Relaxed crystal structures

Tl2Cd2Te3 (P63/mmc), relaxed in r2SCAN:
{"group": "P6_3/mmc", "cell": {"a": 4.642, "c": 27.819}, "sites": [["Tl", "4f", "1/3", "2/3", 0.1833], ["Cd", "4f", "1/3", "2/3", 0.0379], ["Te", "2b", 0, 0, 0.25], ["Te", "4f", "1/3", "2/3", 0.5713]]}

Tl2Cd2Te3 (I-4m2), relaxed in r2SCAN:
{"group": "I-4m2", "cell": {"a": 4.624, "c": 22.959}, "sites": [["Te", "2a", 0, 0, 0], ["Cd", "4f", 0, 0.5, 0.0717], ["Te", "4e", 0, 0, 0.353], ["Tl", "4e", 0, 0, 0.1962]]}

Tl2Cd2Te3 (P-4m2), relaxed in r2SCAN:
{"group": "P-4m2", "cell": {"a": 4.542, "c": 23.848}, "sites": [["Te", "1a", 0, 0, 0], ["Cd", "2g", 0, 0.5, 0.0707], ["Te", "2f", 0.5, 0.5, 0.1412], ["Cd", "2g", 0.5, 0, 0.212], ["Te", "2e", 0, 0, 0.286], ["Tl", "2f", 0.5, 0.5, 0.3403], ["Tl", "2e", 0, 0, 0.4336], ["Te", "1c", 0.5, 0.5, 0.5]]}

Tl2Cd2Te3 (P41212), relaxed in r2SCAN:
{"group": "P4_12_12", "cell": {"a": 8.372, "c": 13.883}, "sites": [["Te", "4a", 0.2204, 0.2204, 0], ["Te", "8b", 0.0951, 0.2117, 0.3287], ["Cd", "8b", 0.3115, 0.4736, 0.383], ["Tl", "8b", 0.8608, 0.5531, 0.3068]]}

Tl2Cd2Te3 (Pnnm), relaxed in r2SCAN:
{"group": "Pnnm", "cell": {"a": 13.365, "b": 7.904, "c": 4.586}, "sites": [["Te", "2a", 0, 0, 0], ["Cd", "4g", 0.2104, 0.9219, 0], ["Te", "4g", 0.1948, 0.5603, 0], ["Tl", "4g", 0.0293, 0.2878, 0.5]]}

Tl2Cd2Te3 (Imm2), relaxed in r2SCAN:
{"group": "Imm2", "cell": {"a": 4.644, "b": 13.02, "c": 7.852}, "sites": [["Tl", "2a", 0, 0, 0], ["Tl", "2a", 0, 0, 0.4204], ["Cd", "4d", 0, 0.2909, 0.0903], ["Te", "2b", 0, 0.5, 0.2161], ["Te", "4d", 0, 0.3089, 0.7246]]}

Tl2Cd2Te3 (Cmc21), relaxed in r2SCAN:
{"group": "Cmc2_1", "cell": {"a": 14.218, "b": 9.188, "c": 7.932}, "sites": [["Cd", "8b", 0.1869, 0.1776, 0.282], ["Te", "8b", 0.1938, 0.1123, 0.6351], ["Te", "4a", 0, 0.2961, 0.2328], ["Tl", "4a", 0, 0.9426, 0.4184], ["Tl", "4a", 0, 0.649, 0.1413]]}

K2Cd2Te3 (Cmc21), relaxed in r2SCAN:
{"group": "Cmc2_1", "cell": {"a": 14.078, "b": 9.432, "c": 7.954}, "sites": [["Cd", "8b", 0.1867, 0.1754, 0.282], ["Te", "8b", 0.1931, 0.1158, 0.6395], ["Te", "4a", 0, 0.2864, 0.2126], ["K", "4a", 0, 0.9589, 0.4182], ["K", "4a", 0, 0.6327, 0.1389]]}

K2Cd2Te3 (Imm2), relaxed in r2SCAN:
{"group": "Imm2", "cell": {"a": 4.649, "b": 12.917, "c": 8.076}, "sites": [["K", "2a", 0, 0, 0], ["K", "2a", 0, 0, 0.4146], ["Cd", "4d", 0, 0.2956, 0.0889], ["Te", "2b", 0, 0.5, 0.2131], ["Te", "4d", 0, 0.3094, 0.726]]}

Tl2Cd2Te3 (C2/m), relaxed in r2SCAN:
{"group": "C2/m", "cell": {"a": 15.556, "b": 4.701, "c": 7.525, "beta": 113.38}, "sites": [["Te", "2a", 0, 0, 0], ["Cd", "4i", 0.1935, 0, 0.0763], ["Te", "4i", 0.7822, 0, 0.2881], ["Tl", "4i", 0.5696, 0, 0.3407]]}

Tl2Te (Immm), relaxed in r2SCAN:
{"group": "Immm", "cell": {"a": 4.938, "b": 6.303, "c": 7.774}, "sites": [["Te", "2a", 0, 0, 0], ["Tl", "4j", 0.5, 0, 0.2768]]}

Tl2Cd2Te3 (Cmc21), relaxed in r2SCAN:
{"group": "Cmc2_1", "cell": {"a": 4.707, "b": 27.069, "c": 7.741}, "sites": [["Tl", "4a", 0, 0.1773, 0], ["Tl", "4a", 0, 0.1889, 0.438], ["Cd", "4a", 0, 0.0445, 0.1751], ["Cd", "4a", 0, 0.4019, 0.1502], ["Te", "4a", 0, 0.0545, 0.7974], ["Te", "4a", 0, 0.2958, 0.2251], ["Te", "4a", 0, 0.4042, 0.7811]]}

Tl2Cd2Te3 (Pnma), relaxed in r2SCAN:
{"group": "Pnma", "cell": {"a": 7.741, "b": 4.712, "c": 26.986}, "sites": [["Tl", "4c", 0.5344, 0.25, 0.4282], ["Tl", "4c", 0.9725, 0.25, 0.4382], ["Cd", "4c", 0.7098, 0.25, 0.2946], ["Te", "4c", 0.3323, 0.25, 0.3047], ["Cd", "4c", 0.1858, 0.75, 0.3485], ["Te", "4c", 0.8166, 0.75, 0.3458], ["Te", "4c", 0.2625, 0.75, 0.4548]]}

Tl2Cd2Te3 (C2/m), relaxed in r2SCAN:
{"group": "C2/m", "cell": {"a": 27.112, "b": 4.697, "c": 7.869, "beta": 90.63}, "sites": [["Tl", "4i", 0.1791, 0, 0.0281], ["Tl", "4i", 0.1883, 0, 0.4681], ["Cd", "4i", 0.0455, 0, 0.2018], ["Te", "4i", 0.0591, 0, 0.8247], ["Cd", "4i", 0.5995, 0, 0.6746], ["Te", "4i", 0.5947, 0, 0.3121], ["Te", "4i", 0.7053, 0, 0.7568]]}

Tl2Cd2Te3 (Imm2), relaxed in r2SCAN+rVV10:
{"group": "Imm2", "cell": {"a": 4.627, "b": 12.765, "c": 7.776}, "sites": [["Tl", "2a", 0, 0, 0], ["Tl", "2a", 0, 0, 0.4198], ["Cd", "4d", 0, 0.2905, 0.0795], ["Te", "2b", 0, 0.5, 0.2148], ["Te", "4d", 0, 0.3116, 0.7127]]}

Tl2Cd2Te3 (Cmc21), relaxed in r2SCAN+rVV10:
{"group": "Cmc2_1", "cell": {"a": 4.684, "b": 26.681, "c": 7.662}, "sites": [["Tl", "4a", 0, 0.1778, 0], ["Tl", "4a", 0, 0.1878, 0.4383], ["Cd", "4a", 0, 0.0448, 0.1688], ["Cd", "4a", 0, 0.401, 0.1444], ["Te", "4a", 0, 0.055, 0.7905], ["Te", "4a", 0, 0.2941, 0.2238], ["Te", "4a", 0, 0.4031, 0.7729]]}
